Relaxed structures from a DFT study of the fcc Cu(111) / 3 C atoms per nm² / fcc Cu(111) junction

They can include metastable forms and reference structures, such as a clean host or a free molecule. Learned potentials proposed many of the starting structures, and made any amorphous part.

The stack (C2Cu119), relaxed in r2SCAN under constraints:
121
Lattice="8.7585 0 0 -4.3793 7.5851 0 0 0 32" pbc="T T F"
Cu 2.92 0 6.5
Cu 7.299 0 6.5
Cu 0.73 1.264 6.5
Cu 5.109 1.264 6.5
Cu -1.46 2.528 6.5
Cu 2.92 2.528 6.5
Cu 0.73 3.793 6.5
Cu 5.109 3.793 6.5
Cu -1.46 5.057 6.5
Cu 2.92 5.057 6.5
Cu -3.649 6.321 6.5
Cu 0.73 6.321 6.5
Cu 1.46 0 8.564
Cu 5.839 0 8.564
Cu -0.73 1.264 8.564
Cu 3.649 1.264 8.564
Cu 1.46 2.528 8.564
Cu 5.839 2.528 8.564
Cu -0.73 3.793 8.564
Cu 3.649 3.793 8.564
Cu -2.92 5.057 8.564
Cu 1.46 5.057 8.564
Cu -0.73 6.321 8.564
Cu 3.649 6.321 8.564
Cu 0.004 0.001 10.624
Cu 2.191 1.265 10.618
Cu 6.573 1.264 10.613
Cu 0.005 2.53 10.621
Cu 4.383 2.529 10.617
Cu -2.189 3.792 10.623
Cu 2.192 3.794 10.618
Cu 0.003 5.056 10.623
Cu 4.38 5.056 10.622
Cu -2.188 6.321 10.613
Cu 2.193 6.32 10.625
Cu 0.004 7.584 10.622
Cu 7.305 0.007 12.682
Cu 0.74 1.27 12.693
Cu 5.124 1.264 12.673
Cu -1.455 2.529 12.676
Cu 2.929 2.524 12.676
Cu 0.736 3.791 12.692
Cu 5.109 3.791 12.694
Cu -1.461 5.059 12.681
Cu 2.926 5.056 12.694
Cu -3.644 6.323 12.677
Cu 0.736 6.319 12.69
Cu -1.458 7.577 12.673
Cu 1.468 0.005 14.747
Cu 3.682 1.213 14.7
Cu 5.839 2.525 14.744
Cu -0.757 3.8 14.734
Cu 1.455 5.068 14.75
Cu 3.66 6.35 14.738
Cu -0.72 1.285 14.751
Cu 1.471 2.541 14.76
Cu 3.643 3.793 14.76
Cu 5.822 5.063 14.751
Cu -0.732 6.309 14.759
Cu 1.475 7.582 14.759
C 2.469 3.344 16.415
Cu -0.011 0.022 16.82
Cu 4.367 0.021 16.82
Cu 2.18 1.303 16.808
Cu 6.548 1.282 16.821
Cu -0.03 2.54 16.819
Cu 4.356 2.555 16.808
Cu -2.202 3.814 16.819
Cu -0.002 5.071 16.829
Cu 4.385 5.087 16.82
Cu -2.194 6.347 16.821
Cu 2.176 6.33 16.835
C 1.887 4.294 17.212
Cu 2.879 0.044 18.881
Cu 7.267 0.038 18.894
Cu 0.696 1.277 18.903
Cu 5.086 1.316 18.883
Cu -1.467 2.565 18.889
Cu 2.9 2.556 18.896
Cu 0.718 3.832 18.876
Cu 5.11 3.824 18.905
Cu -1.484 5.1 18.893
Cu 2.883 5.084 18.878
Cu 5.074 6.342 18.889
Cu 0.672 6.412 18.938
Cu 1.434 2.57 20.947
Cu -0.748 3.835 20.944
Cu 3.624 3.834 20.947
Cu 3.621 6.357 20.944
Cu 1.433 0.034 20.955
Cu 5.818 0.047 20.961
Cu 3.625 1.305 20.951
Cu 8.004 1.304 20.958
Cu 5.823 2.567 20.956
Cu -2.942 5.096 20.959
Cu 1.432 5.1 20.96
Cu -0.763 6.363 20.962
Cu -0.018 0.04 23.01
Cu 4.361 0.04 23.01
Cu 2.171 1.305 23.01
Cu 6.551 1.305 23.01
Cu -0.018 2.569 23.01
Cu 4.361 2.569 23.01
Cu -2.208 3.833 23.01
Cu 2.171 3.833 23.01
Cu -0.018 5.097 23.01
Cu 4.361 5.097 23.01
Cu -2.208 6.361 23.01
Cu 2.171 6.361 23.01
Cu 2.901 0.04 25.074
Cu 7.28 0.04 25.074
Cu 0.711 1.305 25.074
Cu 5.091 1.305 25.074
Cu -1.478 2.569 25.074
Cu 2.901 2.569 25.074
Cu 0.711 3.833 25.074
Cu 5.091 3.833 25.074
Cu -1.478 5.097 25.074
Cu 2.901 5.097 25.074
Cu -3.668 6.361 25.074
Cu 0.712 6.361 25.074

The stack (C2Cu119), relaxed in r2SCAN under constraints:
121
Lattice="8.7585 0 0 -4.3793 7.5851 0 0 0 32" pbc="T T F"
Cu 2.92 0 6.5
Cu 7.299 0 6.5
Cu 0.73 1.264 6.5
Cu 5.109 1.264 6.5
Cu -1.46 2.528 6.5
Cu 2.92 2.528 6.5
Cu 0.73 3.793 6.5
Cu 5.109 3.793 6.5
Cu -1.46 5.057 6.5
Cu 2.92 5.057 6.5
Cu -3.649 6.321 6.5
Cu 0.73 6.321 6.5
Cu 1.46 0 8.564
Cu 5.839 0 8.564
Cu -0.73 1.264 8.564
Cu 3.649 1.264 8.564
Cu 1.46 2.528 8.564
Cu 5.839 2.528 8.564
Cu -0.73 3.793 8.564
Cu 3.649 3.793 8.564
Cu -2.92 5.057 8.564
Cu 1.46 5.057 8.564
Cu -0.73 6.321 8.564
Cu 3.649 6.321 8.564
Cu 0.009 0.001 10.615
Cu 4.389 0 10.622
Cu 2.195 1.258 10.613
Cu 6.581 1.27 10.618
Cu 0.014 2.533 10.63
Cu 4.397 2.527 10.612
Cu -2.183 3.794 10.615
Cu 2.202 3.789 10.615
Cu 0.01 5.055 10.627
Cu 4.382 5.055 10.63
Cu -2.189 6.322 10.618
Cu 2.2 6.32 10.627
Cu 2.965 2.478 12.636
Cu 7.32 0.027 12.67
Cu 0.75 1.267 12.68
Cu 5.137 1.26 12.693
Cu -1.436 2.548 12.685
Cu 0.756 3.807 12.699
Cu 5.122 3.789 12.68
Cu -1.471 5.065 12.668
Cu 2.918 5.057 12.7
Cu 0.737 6.335 12.675
Cu 5.104 6.324 12.684
Cu -1.448 7.573 12.691
C 1.758 4.589 14.375
Cu 1.465 2.558 14.74
Cu 3.645 3.816 14.745
Cu 1.473 0.021 14.751
Cu -0.727 1.281 14.75
Cu 3.654 1.28 14.752
Cu 5.835 2.54 14.751
Cu -0.744 3.8 14.753
Cu -2.915 5.075 14.75
Cu -0.714 6.332 14.765
Cu 3.671 6.348 14.753
Cu 1.462 7.584 14.765
C 1.174 5.545 15.164
Cu 8.744 0.024 16.823
Cu 2.173 1.307 16.817
Cu 6.558 1.299 16.828
Cu -0.016 2.54 16.839
Cu 4.375 2.577 16.818
Cu -2.182 3.828 16.823
Cu 2.188 3.822 16.831
Cu 0.002 5.093 16.818
Cu 4.399 5.09 16.84
Cu 2.174 6.347 16.817
Cu -2.195 6.362 16.83
Cu 4.342 0.089 16.875
Cu 1.45 0.039 18.894
Cu 5.831 0.036 18.896
Cu -0.741 1.295 18.905
Cu 3.635 1.312 18.916
Cu 1.448 2.567 18.889
Cu 5.831 2.566 18.894
Cu -0.734 3.833 18.884
Cu 3.642 3.834 18.888
Cu -2.92 5.094 18.904
Cu 1.451 5.093 18.894
Cu -0.738 6.357 18.897
Cu 3.636 6.355 18.883
Cu 2.903 0.036 20.96
Cu 7.282 0.035 20.959
Cu 0.717 1.304 20.957
Cu 5.096 1.303 20.96
Cu -1.475 2.57 20.954
Cu 2.901 2.572 20.959
Cu 0.714 3.831 20.957
Cu 5.09 3.831 20.955
Cu -1.472 5.094 20.96
Cu 2.903 5.096 20.957
Cu -3.669 6.36 20.953
Cu 0.715 6.358 20.959
Cu -0.023 0.039 23.013
Cu 4.357 0.039 23.013
Cu 2.167 1.303 23.013
Cu 6.546 1.303 23.013
Cu -0.023 2.567 23.013
Cu 4.357 2.567 23.013
Cu -2.212 3.831 23.013
Cu 2.167 3.831 23.013
Cu -0.023 5.095 23.013
Cu 4.357 5.095 23.013
Cu -2.212 6.36 23.013
Cu 2.167 6.36 23.013
Cu 1.437 0.039 25.078
Cu 5.816 0.039 25.078
Cu -0.753 1.303 25.078
Cu 3.627 1.303 25.078
Cu 1.437 2.567 25.078
Cu 5.816 2.567 25.078
Cu -0.753 3.831 25.078
Cu 3.627 3.831 25.078
Cu -2.942 5.095 25.078
Cu 1.437 5.095 25.078
Cu -0.753 6.36 25.078
Cu 3.627 6.36 25.078

The stack (C2Cu119), relaxed in r2SCAN under constraints:
121
Lattice="8.7585 0 0 -4.3793 7.5851 0 0 0 32" pbc="T T F"
Cu 2.92 0 6.5
Cu 7.299 0 6.5
Cu 0.73 1.264 6.5
Cu 5.109 1.264 6.5
Cu -1.46 2.528 6.5
Cu 2.92 2.528 6.5
Cu 0.73 3.793 6.5
Cu 5.109 3.793 6.5
Cu -1.46 5.057 6.5
Cu 2.92 5.057 6.5
Cu -3.649 6.321 6.5
Cu 0.73 6.321 6.5
Cu 1.46 0 8.564
Cu 5.839 0 8.564
Cu -0.73 1.264 8.564
Cu 3.649 1.264 8.564
Cu 1.46 2.528 8.564
Cu 5.839 2.528 8.564
Cu -0.73 3.793 8.564
Cu 3.649 3.793 8.564
Cu -2.92 5.057 8.564
Cu 1.46 5.057 8.564
Cu -0.73 6.321 8.564
Cu 3.649 6.321 8.564
Cu 0.005 0 10.62
Cu 4.381 0 10.623
Cu 2.192 1.259 10.619
Cu 6.575 1.261 10.624
Cu 0.008 2.527 10.621
Cu 4.388 2.529 10.617
Cu -2.185 3.796 10.618
Cu 2.195 3.796 10.618
Cu 0.002 5.057 10.625
Cu 4.386 5.058 10.619
Cu -2.184 6.321 10.621
Cu 2.199 6.322 10.618
Cu 0.739 1.264 12.688
Cu 5.121 1.265 12.684
Cu -1.451 2.536 12.673
Cu 2.926 2.519 12.662
Cu 0.741 3.792 12.684
Cu 5.122 3.795 12.681
Cu -1.453 5.061 12.695
Cu 2.932 5.059 12.681
Cu -3.637 6.323 12.683
Cu 0.75 6.322 12.674
Cu -1.446 7.582 12.689
Cu 2.936 7.583 12.693
Cu 1.478 0.01 14.745
Cu -0.726 1.291 14.739
Cu 5.848 2.532 14.75
Cu 3.632 3.742 14.703
Cu 1.474 5.055 14.747
Cu -0.691 6.326 14.738
Cu 5.866 0.003 14.755
Cu 3.664 1.254 14.76
Cu 1.462 2.525 14.761
Cu -0.725 3.808 14.755
Cu -2.916 5.07 14.761
Cu 3.671 6.323 14.76
C 4.841 5.87 16.416
Cu 2.933 0.015 16.832
Cu 7.304 0.03 16.825
Cu 0.755 1.272 16.837
Cu 5.124 1.29 16.826
Cu -1.438 2.55 16.827
Cu 2.943 2.55 16.826
Cu 0.762 3.809 16.826
Cu 5.13 3.832 16.813
Cu -1.419 5.068 16.825
Cu 2.954 5.084 16.813
Cu 0.753 6.341 16.827
C -3.333 6.825 17.205
Cu 0.045 0.025 18.88
Cu 4.411 0.042 18.897
Cu 6.612 1.283 18.893
Cu 2.254 1.353 18.941
Cu 0.039 2.564 18.897
Cu 4.426 2.571 18.885
Cu -2.149 3.804 18.907
Cu 2.22 3.844 18.886
Cu 0.014 5.092 18.893
Cu 4.406 5.082 18.901
Cu -2.171 6.36 18.878
Cu 2.197 6.351 18.909
Cu -0.697 1.299 20.948
Cu -0.708 6.362 20.947
Cu 1.491 0.042 20.963
Cu 5.865 0.038 20.963
Cu 3.687 1.305 20.966
Cu 1.485 2.574 20.965
Cu 5.87 2.562 20.959
Cu -0.702 3.831 20.962
Cu 3.678 3.832 20.955
Cu -2.89 5.097 20.951
Cu 1.48 5.095 20.96
Cu 3.679 6.362 20.951
Cu 2.939 0.04 23.013
Cu 7.318 0.04 23.013
Cu 0.749 1.304 23.013
Cu 5.128 1.304 23.013
Cu -1.441 2.568 23.013
Cu 2.939 2.568 23.013
Cu 0.749 3.832 23.013
Cu 5.128 3.832 23.013
Cu -1.441 5.096 23.013
Cu 2.939 5.096 23.013
Cu -3.63 6.361 23.013
Cu 0.749 6.361 23.013
Cu 0.019 0.04 25.078
Cu 4.398 0.04 25.078
Cu 2.209 1.304 25.078
Cu 6.588 1.304 25.078
Cu 0.019 2.568 25.078
Cu 4.398 2.568 25.078
Cu -2.171 3.832 25.078
Cu 2.209 3.832 25.078
Cu 0.019 5.096 25.078
Cu 4.398 5.096 25.078
Cu -2.171 6.361 25.078
Cu 2.209 6.361 25.078

The stack (C2Cu119), relaxed in r2SCAN under constraints:
121
Lattice="8.7585 0 0 -4.3793 7.5851 0 0 0 32" pbc="T T F"
Cu 2.92 0 6.5
Cu 7.299 0 6.5
Cu 0.73 1.264 6.5
Cu 5.109 1.264 6.5
Cu -1.46 2.528 6.5
Cu 2.92 2.528 6.5
Cu 0.73 3.793 6.5
Cu 5.109 3.793 6.5
Cu -1.46 5.057 6.5
Cu 2.92 5.057 6.5
Cu -3.649 6.321 6.5
Cu 0.73 6.321 6.5
Cu 1.46 0 8.564
Cu 5.839 0 8.564
Cu -0.73 1.264 8.564
Cu 3.649 1.264 8.564
Cu 1.46 2.528 8.564
Cu 5.839 2.528 8.564
Cu -0.73 3.793 8.564
Cu 3.649 3.793 8.564
Cu -2.92 5.057 8.564
Cu 1.46 5.057 8.564
Cu -0.73 6.321 8.564
Cu 3.649 6.321 8.564
Cu 0.004 0.002 10.62
Cu 4.382 0.001 10.62
Cu 2.193 1.264 10.62
Cu 6.573 1.268 10.614
Cu 0.005 2.531 10.623
Cu 4.385 2.532 10.622
Cu -2.186 3.796 10.623
Cu 2.194 3.795 10.615
Cu 0.003 5.059 10.622
Cu 4.384 5.059 10.62
Cu -2.186 6.323 10.617
Cu 2.192 6.323 10.623
Cu 2.927 0.004 12.686
Cu 7.301 0.008 12.678
Cu 0.736 1.269 12.685
Cu 5.12 1.27 12.675
Cu -1.453 2.531 12.682
Cu 2.925 2.535 12.675
Cu 0.744 3.794 12.682
Cu 5.117 3.8 12.693
Cu -1.45 5.061 12.688
Cu 2.925 5.06 12.681
Cu -3.645 6.325 12.681
Cu 0.739 6.324 12.689
Cu 1.453 0.015 14.735
Cu 3.667 1.293 14.727
Cu -0.706 3.778 14.736
Cu 3.646 3.799 14.749
Cu -2.91 5.071 14.739
Cu -0.71 6.327 14.742
Cu 3.623 6.334 14.729
Cu 5.837 0.009 14.752
Cu -0.73 1.266 14.754
Cu 1.47 2.522 14.755
Cu 5.846 2.533 14.751
Cu 1.461 5.056 14.757
C -2.529 5.812 16.57
Cu 8.73 0.023 16.826
Cu 2.179 1.26 16.821
Cu 6.558 1.286 16.827
Cu 0.004 2.538 16.827
Cu 4.382 2.541 16.826
Cu -2.171 3.818 16.833
Cu 2.207 3.791 16.827
Cu 0.032 5.053 16.835
Cu 4.378 5.085 16.832
Cu 2.196 6.329 16.826
Cu 0.025 7.583 16.816
C -1.813 6.851 17.017
Cu 7.299 0.016 18.897
Cu 0.711 1.29 18.916
Cu 5.114 1.274 18.902
Cu -1.466 2.55 18.897
Cu 2.913 2.536 18.902
Cu 0.732 3.806 18.9
Cu 5.094 3.782 18.923
Cu -1.455 5.054 18.925
Cu 2.925 5.063 18.897
Cu 0.759 6.325 18.924
Cu 5.088 6.328 18.923
Cu -1.472 7.573 18.891
Cu 1.461 0.008 20.961
Cu 5.843 0.011 20.969
Cu -0.734 1.275 20.966
Cu 3.647 1.268 20.952
Cu 1.459 2.538 20.966
Cu 5.839 2.533 20.971
Cu -0.728 3.798 20.967
Cu 3.646 3.798 20.972
Cu -2.92 5.065 20.967
Cu 1.466 5.062 20.969
Cu -0.729 6.331 20.964
Cu 3.645 6.33 20.967
Cu 0.006 0.009 23.022
Cu 4.386 0.009 23.022
Cu 2.196 1.273 23.022
Cu 6.575 1.273 23.022
Cu 0.006 2.538 23.022
Cu 4.386 2.538 23.022
Cu -2.183 3.802 23.022
Cu 2.196 3.802 23.022
Cu 0.006 5.066 23.022
Cu 4.386 5.066 23.022
Cu -2.183 6.33 23.022
Cu 2.196 6.33 23.022
Cu 2.926 0.009 25.086
Cu 7.305 0.009 25.086
Cu 0.736 1.273 25.086
Cu 5.116 1.273 25.086
Cu -1.453 2.538 25.086
Cu 2.926 2.538 25.086
Cu 0.736 3.802 25.086
Cu 5.116 3.802 25.086
Cu -1.453 5.066 25.086
Cu 2.926 5.066 25.086
Cu -3.643 6.33 25.086
Cu 0.736 6.33 25.086

The stack (C2Cu119), relaxed in r2SCAN under constraints:
121
Lattice="8.7585 0 0 -4.3793 7.5851 0 0 0 32" pbc="T T F"
Cu 2.92 0 6.5
Cu 7.299 0 6.5
Cu 0.73 1.264 6.5
Cu 5.109 1.264 6.5
Cu -1.46 2.528 6.5
Cu 2.92 2.528 6.5
Cu 0.73 3.793 6.5
Cu 5.109 3.793 6.5
Cu -1.46 5.057 6.5
Cu 2.92 5.057 6.5
Cu -3.649 6.321 6.5
Cu 0.73 6.321 6.5
Cu 1.46 0 8.564
Cu 5.839 0 8.564
Cu -0.73 1.264 8.564
Cu 3.649 1.264 8.564
Cu 1.46 2.528 8.564
Cu 5.839 2.528 8.564
Cu -0.73 3.793 8.564
Cu 3.649 3.793 8.564
Cu -2.92 5.057 8.564
Cu 1.46 5.057 8.564
Cu -0.73 6.321 8.564
Cu 3.649 6.321 8.564
Cu 0.004 0 10.621
Cu 4.38 0.002 10.618
Cu 2.19 1.263 10.618
Cu 6.573 1.261 10.622
Cu 0.006 2.527 10.624
Cu 4.385 2.53 10.624
Cu -2.189 3.795 10.618
Cu 2.194 3.796 10.621
Cu 0.001 5.056 10.618
Cu 4.383 5.057 10.621
Cu -2.189 6.321 10.618
Cu 2.199 6.321 10.619
Cu 2.925 0 12.681
Cu 7.307 0.003 12.688
Cu 0.736 1.258 12.694
Cu 5.117 1.266 12.685
Cu -1.457 2.535 12.672
Cu 2.922 2.523 12.672
Cu 0.738 3.792 12.685
Cu 5.115 3.8 12.694
Cu -1.455 5.059 12.681
Cu 2.928 5.056 12.688
Cu -3.646 6.322 12.685
Cu 0.747 6.322 12.662
Cu 3.654 1.263 14.748
Cu 8.012 1.284 14.738
Cu -0.726 3.796 14.748
Cu 3.632 3.775 14.738
Cu -0.668 6.322 14.7
Cu 3.638 6.322 14.746
Cu 5.85 0.008 14.76
Cu 1.453 2.514 14.754
Cu 5.833 2.545 14.754
Cu -2.923 5.072 14.763
Cu 1.47 5.051 14.76
Cu -2.923 7.572 14.763
C -3.109 6.322 16.436
Cu 0.707 1.286 16.823
Cu 5.087 1.254 16.823
Cu 2.897 2.529 16.823
Cu 7.276 2.531 16.823
Cu 0.708 3.806 16.823
Cu 5.086 3.774 16.823
Cu -1.494 5.067 16.812
Cu 2.906 5.067 16.833
Cu 0.705 6.322 16.822
Cu -1.494 7.578 16.812
Cu 2.906 7.578 16.833
C 4.517 6.322 17.208
Cu 4.324 0.01 18.886
Cu 2.159 1.283 18.909
Cu 6.52 1.264 18.898
Cu -0.04 2.516 18.892
Cu 4.339 2.545 18.892
Cu 2.141 3.797 18.898
Cu 6.539 3.778 18.909
Cu -0.055 5.051 18.886
Cu 4.339 5.073 18.881
Cu -2.222 6.323 18.904
Cu 2.083 6.323 18.943
Cu 4.339 7.573 18.881
Cu 2.873 0.006 20.956
Cu 7.255 0.001 20.962
Cu 0.684 1.261 20.95
Cu 5.063 1.268 20.96
Cu 2.879 2.537 20.97
Cu 7.258 2.525 20.97
Cu 0.684 3.794 20.96
Cu 5.064 3.802 20.95
Cu -1.506 5.057 20.957
Cu 2.876 5.061 20.962
Cu 0.673 6.324 20.978
Cu 5.067 6.324 20.958
Cu 1.421 0.004 23.016
Cu 5.8 0.004 23.016
Cu 3.61 1.268 23.016
Cu 7.99 1.268 23.016
Cu 1.421 2.532 23.016
Cu 5.8 2.532 23.016
Cu -0.769 3.796 23.016
Cu 3.61 3.796 23.016
Cu 1.421 5.06 23.016
Cu 5.8 5.06 23.016
Cu -0.769 6.324 23.016
Cu 3.61 6.324 23.016
Cu 4.34 0.004 25.08
Cu 8.719 0.004 25.08
Cu 2.151 1.268 25.08
Cu 6.53 1.268 25.08
Cu -0.039 2.532 25.08
Cu 4.34 2.532 25.08
Cu 2.151 3.796 25.08
Cu 6.53 3.796 25.08
Cu -0.039 5.06 25.08
Cu 4.34 5.06 25.08
Cu -2.229 6.324 25.08
Cu 2.151 6.324 25.08

The stack (C2Cu119), relaxed in r2SCAN under constraints:
121
Lattice="8.7585 0 0 -4.3793 7.5851 0 0 0 32" pbc="T T F"
Cu 2.92 0 6.5
Cu 7.299 0 6.5
Cu 0.73 1.264 6.5
Cu 5.109 1.264 6.5
Cu -1.46 2.528 6.5
Cu 2.92 2.528 6.5
Cu 0.73 3.793 6.5
Cu 5.109 3.793 6.5
Cu -1.46 5.057 6.5
Cu 2.92 5.057 6.5
Cu -3.649 6.321 6.5
Cu 0.73 6.321 6.5
Cu 1.46 0 8.564
Cu 5.839 0 8.564
Cu -0.73 1.264 8.564
Cu 3.649 1.264 8.564
Cu 1.46 2.528 8.564
Cu 5.839 2.528 8.564
Cu -0.73 3.793 8.564
Cu 3.649 3.793 8.564
Cu -2.92 5.057 8.564
Cu 1.46 5.057 8.564
Cu -0.73 6.321 8.564
Cu 3.649 6.321 8.564
Cu 0.009 -0.001 10.62
Cu 4.389 0.004 10.615
Cu 2.203 1.262 10.62
Cu 6.581 1.27 10.635
Cu 0.006 2.529 10.627
Cu 4.384 2.526 10.617
Cu -2.181 3.79 10.623
Cu 2.204 3.792 10.618
Cu 0.01 5.058 10.618
Cu 4.382 5.06 10.617
Cu -2.184 6.325 10.617
Cu 2.202 6.324 10.614
Cu 7.317 0 12.684
Cu 0.76 1.246 12.67
Cu 5.118 1.262 12.684
Cu 2.931 2.52 12.688
Cu -1.434 2.553 12.706
Cu 0.763 3.795 12.662
Cu 5.094 3.795 12.661
Cu -1.453 5.07 12.656
Cu 2.926 5.057 12.688
Cu -3.64 6.314 12.685
Cu 0.756 6.338 12.663
Cu -1.441 7.571 12.689
C -1.094 3.258 14.606
Cu 5.822 5.063 14.747
Cu 3.674 1.246 14.757
Cu -0.705 1.266 14.764
Cu 1.5 2.509 14.756
Cu 5.826 2.532 14.768
Cu 3.658 3.788 14.756
Cu 1.475 5.031 14.752
Cu -0.733 6.294 14.751
Cu 3.647 6.325 14.757
Cu -2.907 7.578 14.756
Cu 1.47 7.574 14.757
C -0.369 4.297 15.036
Cu 0.014 0.007 16.832
Cu 4.393 0 16.836
Cu 2.209 1.264 16.833
Cu 4.399 2.525 16.836
Cu -2.187 3.789 16.844
Cu 4.397 5.059 16.83
Cu 2.214 6.321 16.839
Cu 6.571 1.238 16.86
Cu 0.026 2.516 16.852
Cu 2.236 3.783 16.857
Cu 0.014 5.051 16.856
Cu -2.193 6.338 16.85
Cu 1.474 0.006 18.916
Cu -0.717 1.264 18.906
Cu 3.664 1.266 18.906
Cu 1.476 2.533 18.904
Cu 5.857 2.527 18.905
Cu -0.716 3.791 18.906
Cu 3.672 3.794 18.918
Cu -2.899 5.058 18.899
Cu 1.477 5.057 18.901
Cu -0.713 6.321 18.9
Cu 3.67 6.322 18.906
Cu 1.471 7.577 18.917
Cu 2.931 0 20.968
Cu 7.31 0.002 20.968
Cu 0.737 1.269 20.969
Cu 5.118 1.269 20.968
Cu -1.451 2.531 20.971
Cu 2.925 2.53 20.969
Cu 0.738 3.795 20.97
Cu 5.122 3.796 20.969
Cu -1.45 5.059 20.969
Cu 2.924 5.06 20.968
Cu -3.639 6.32 20.968
Cu 0.737 6.32 20.971
Cu 0.001 0.004 23.025
Cu 4.381 0.004 23.025
Cu 2.191 1.268 23.025
Cu 6.57 1.268 23.025
Cu 0.001 2.532 23.025
Cu 4.381 2.532 23.025
Cu -2.188 3.796 23.025
Cu 2.191 3.796 23.025
Cu 0.001 5.06 23.025
Cu 4.381 5.06 23.025
Cu -2.188 6.325 23.025
Cu 2.191 6.325 23.025
Cu 1.461 0.004 25.089
Cu 5.84 0.004 25.089
Cu -0.728 1.268 25.089
Cu 3.651 1.268 25.089
Cu 1.461 2.532 25.089
Cu 5.84 2.532 25.089
Cu -0.728 3.796 25.089
Cu 3.651 3.796 25.089
Cu -2.918 5.06 25.089
Cu 1.461 5.06 25.089
Cu -0.728 6.325 25.089
Cu 3.651 6.325 25.089

The stack (C2Cu119), relaxed in r2SCAN under constraints:
121
Lattice="8.7585 0 0 -4.3793 7.5851 0 0 0 32" pbc="T T F"
Cu 2.92 0 6.5
Cu 7.299 0 6.5
Cu 0.73 1.264 6.5
Cu 5.109 1.264 6.5
Cu -1.46 2.528 6.5
Cu 2.92 2.528 6.5
Cu 0.73 3.793 6.5
Cu 5.109 3.793 6.5
Cu -1.46 5.057 6.5
Cu 2.92 5.057 6.5
Cu -3.649 6.321 6.5
Cu 0.73 6.321 6.5
Cu 1.46 0 8.564
Cu 5.839 0 8.564
Cu -0.73 1.264 8.564
Cu 3.649 1.264 8.564
Cu 1.46 2.528 8.564
Cu 5.839 2.528 8.564
Cu -0.73 3.793 8.564
Cu 3.649 3.793 8.564
Cu -2.92 5.057 8.564
Cu 1.46 5.057 8.564
Cu -0.73 6.321 8.564
Cu 3.649 6.321 8.564
Cu 4.385 0.002 10.615
Cu 2.193 1.269 10.616
Cu 6.574 1.269 10.618
Cu 0.001 2.53 10.623
Cu 4.385 2.533 10.618
Cu -2.186 3.795 10.621
Cu 2.196 3.797 10.618
Cu -0.001 5.059 10.625
Cu 4.384 5.06 10.621
Cu -2.188 6.319 10.622
Cu 2.194 6.32 10.623
Cu -4.372 7.584 10.623
Cu 7.306 0.011 12.673
Cu 0.739 1.267 12.682
Cu 5.117 1.268 12.675
Cu -1.453 2.537 12.692
Cu 2.927 2.533 12.676
Cu 0.745 3.799 12.674
Cu 5.118 3.8 12.686
Cu -1.454 5.058 12.698
Cu 2.932 5.061 12.691
Cu -3.641 6.32 12.698
Cu 0.738 6.326 12.681
Cu -1.455 7.583 12.665
Cu 5.844 0.01 14.749
Cu 3.631 1.229 14.71
Cu 1.468 2.533 14.748
Cu 5.843 2.526 14.742
Cu -0.693 3.803 14.74
Cu 3.647 3.798 14.747
Cu 3.645 6.356 14.741
Cu 1.464 0.009 14.757
Cu -0.723 1.284 14.753
Cu -2.909 5.064 14.775
Cu 1.476 5.071 14.753
Cu -0.718 6.329 14.753
C 4.828 3.321 16.399
Cu 2.935 0.044 16.836
Cu 7.304 0.047 16.831
Cu 0.757 1.297 16.833
Cu 5.13 1.331 16.838
Cu -1.422 2.564 16.837
Cu 2.958 2.587 16.838
Cu 0.76 3.823 16.831
Cu -1.408 5.086 16.833
Cu 2.914 5.114 16.838
Cu -3.656 6.37 16.837
Cu 0.735 6.37 16.834
C 5.482 4.381 16.928
Cu 1.463 0.026 18.913
Cu 5.839 0.04 18.906
Cu -0.721 1.298 18.906
Cu 3.646 1.282 18.921
Cu 5.849 2.537 18.938
Cu 1.475 2.556 18.904
Cu -0.7 3.815 18.924
Cu 3.629 3.817 18.94
Cu 5.819 5.039 18.853
Cu 1.464 5.091 18.905
Cu -0.723 6.351 18.913
Cu 3.638 6.364 18.92
Cu -2.19 6.336 20.949
Cu 0.006 0.028 20.971
Cu 4.383 0.023 20.976
Cu 2.194 1.286 20.976
Cu 6.58 1.286 20.976
Cu 0.013 2.552 20.973
Cu 4.385 2.554 20.974
Cu -2.183 3.823 20.962
Cu 2.189 3.821 20.977
Cu 0.01 5.084 20.973
Cu 4.391 5.083 20.962
Cu 2.192 6.35 20.972
Cu 2.933 0.026 23.026
Cu 7.312 0.026 23.026
Cu 0.743 1.29 23.026
Cu 5.122 1.29 23.026
Cu -1.447 2.555 23.026
Cu 2.933 2.555 23.026
Cu 0.743 3.819 23.026
Cu 5.122 3.819 23.026
Cu -1.447 5.083 23.026
Cu 2.933 5.083 23.026
Cu -3.636 6.347 23.026
Cu 0.743 6.347 23.026
Cu 1.473 0.026 25.09
Cu 5.852 0.026 25.09
Cu -0.717 1.29 25.09
Cu 3.663 1.29 25.09
Cu 1.473 2.555 25.09
Cu 5.852 2.555 25.09
Cu -0.717 3.819 25.09
Cu 3.663 3.819 25.09
Cu -2.906 5.083 25.09
Cu 1.473 5.083 25.09
Cu -0.717 6.347 25.09
Cu 3.663 6.347 25.09
